Relaxed structures: F-43m GaAs(110) on I4mm BaSrTi2O6(100) [perovskite (110)]

2 cells of GaAs(110) on 1 of BaSrTi2O6(100), with [001] along [010]; the film is strained by −0.8% and −1.3% in the plane and +0.7% along its normal. The learned potential PET-MAD placed the film on the substrate, for up to three pairs of terminations. DFT then relaxed up to 6 Å on each side of the interface, with the rest of the substrate held and the rest of the film rigid, and the same atoms of each slab alone.

The strained slab of F-43m GaAs(110) alone (24 As and 24 Ga atoms), relaxed in r2SCAN+rVV10:
48
Lattice="5.5771 0 0 0 7.928 0 0 0 35.84" pbc="T T F"
As 1.763 3.849 6.606
As 1.765 7.812 6.605
Ga 2.955 1.867 7.283
Ga 2.956 5.831 7.283
Ga 0.593 3.852 8.781
Ga 0.594 7.816 8.781
As 4.755 1.87 8.89
As 4.755 5.834 8.889
Ga 3.355 1.873 10.898
As 1.94 3.854 10.861
Ga 3.355 5.837 10.899
As 1.94 7.819 10.862
As 4.752 1.874 12.89
Ga 0.579 3.855 12.89
As 4.752 5.838 12.89
Ga 0.579 7.819 12.89
Ga 3.368 1.873 14.902
As 1.963 3.856 14.902
Ga 3.368 5.837 14.902
As 1.963 7.82 14.902
As 4.752 1.874 16.914
Ga 0.579 3.855 16.914
As 4.752 5.838 16.914
Ga 0.579 7.819 16.914
Ga 3.368 1.873 18.926
As 1.963 3.856 18.926
Ga 3.368 5.837 18.926
As 1.963 7.82 18.926
As 4.752 1.874 20.938
Ga 0.579 3.855 20.938
As 4.752 5.838 20.938
Ga 0.579 7.819 20.938
Ga 3.368 1.873 22.95
As 1.963 3.856 22.95
Ga 3.368 5.837 22.95
As 1.963 7.82 22.95
Ga 0.564 3.855 24.941
Ga 0.564 7.819 24.941
As 4.726 1.873 24.978
As 4.726 5.837 24.978
As 1.968 3.852 26.95
As 1.968 7.816 26.95
Ga 3.383 1.87 27.06
Ga 3.383 5.834 27.06
Ga 0.168 3.849 28.557
Ga 0.168 7.813 28.557
As 4.554 1.867 29.235
As 4.554 5.831 29.235
